Relaxed surfaces of LaFeO3 (R-3c)

Miller indices refer to the conventional cell with roughly a = 5.6 Å, c = 13.7 Å. A slab's termination, or an adsorbate's site, needn't be the most stable one. Unless it was free, the lattice is the bulk crystal's, which may come from another functional.

A (10-14) slab (6 Fe, 6 La and 18 O atoms), relaxed in r2SCAN with the first 10 atoms held:
30
Lattice="5.5843 0 0 0 7.8487 0 0 0 23.5327" pbc="T T F"
O 4.38 3.432 10.577
O 1.204 7.356 10.577
La 0 1.718 11.766
O 2.408 1.718 11.766
Fe 2.792 3.68 11.766
La 0 5.642 11.766
O 3.176 5.642 11.766
Fe 2.792 7.605 11.766
O 4.38 0.004 12.955
O 1.204 3.929 12.955
O 3.734 3.631 8.003
O 1.851 7.555 8.003
O 0.258 1.763 8.989
La 2.73 1.783 9.008
Fe 5.356 3.681 8.978
La 2.855 5.707 9.008
O 5.327 5.688 8.989
Fe 0.228 7.605 8.978
O 1.572 3.923 10.113
O 4.012 7.847 10.113
O 4.012 3.437 13.42
O 1.573 7.362 13.42
O 0.258 1.673 14.544
La 2.73 1.653 14.525
La 2.855 5.577 14.525
O 5.327 5.597 14.544
Fe 0.228 3.68 14.555
Fe 5.356 7.604 14.555
O 1.851 3.73 15.53
O 3.734 7.654 15.53

A (10-14) slab with OH added as an adsorbate (6 Fe, 1 H, 6 La and 19 O atoms, net moment 1 μB), relaxed in r2SCAN with the first 18 atoms held:
32
Lattice="5.5843 0 0 0 7.8487 0 0 0 23.5327" pbc="T T F"
O 3.734 3.631 6.753
O 1.851 7.555 6.753
O 0.258 1.763 7.739
Fe 5.356 3.681 7.728
O 5.327 5.688 7.739
Fe 0.228 7.605 7.728
La 2.73 1.783 7.758
La 2.855 5.707 7.758
O 1.572 3.923 8.863
O 4.012 7.847 8.863
O 4.38 3.432 9.327
O 1.204 7.356 9.327
La 0 1.718 10.516
O 2.408 1.718 10.516
Fe 2.792 3.68 10.516
La 0 5.642 10.516
O 3.176 5.642 10.516
Fe 2.792 7.605 10.516
O 1.173 3.886 11.561
O 4.387 7.794 11.67
O 1.517 7.319 12.1
O 3.945 3.411 12.211
O 0.294 1.704 13.05
O 5.265 5.551 13.12
Fe 0.196 3.663 13.176
La 2.703 1.627 13.284
La 2.831 5.592 13.297
Fe 5.537 7.56 13.252
O 1.804 3.709 14.201
O 4.159 7.691 14.271
O 1.39 7.437 14.612
H 1.009 7.426 15.495

A (10-14) slab (6 Fe, 6 La and 18 O atoms), relaxed in r2SCAN with the first 18 atoms held:
30
Lattice="5.5843 0 0 0 7.8487 0 0 0 23.5327" pbc="T T F"
O 3.734 3.631 6.753
O 1.851 7.555 6.753
O 0.258 1.763 7.739
Fe 5.356 3.681 7.728
O 5.327 5.688 7.739
Fe 0.228 7.605 7.728
La 2.73 1.783 7.758
La 2.855 5.707 7.758
O 1.572 3.923 8.863
O 4.012 7.847 8.863
O 4.38 3.432 9.327
O 1.204 7.356 9.327
La 0 1.718 10.516
O 2.408 1.718 10.516
Fe 2.792 3.68 10.516
La 0 5.642 10.516
O 3.176 5.642 10.516
Fe 2.792 7.605 10.516
O 1.169 3.857 11.576
O 4.417 7.78 11.575
O 3.987 3.446 12.19
O 1.595 7.371 12.187
O 0.23 1.665 13.223
Fe 0.218 3.67 13.222
La 2.863 5.575 13.249
O 5.348 5.587 13.22
Fe 5.364 7.595 13.224
La 2.715 1.652 13.252
O 1.828 3.717 14.217
O 3.749 7.639 14.21
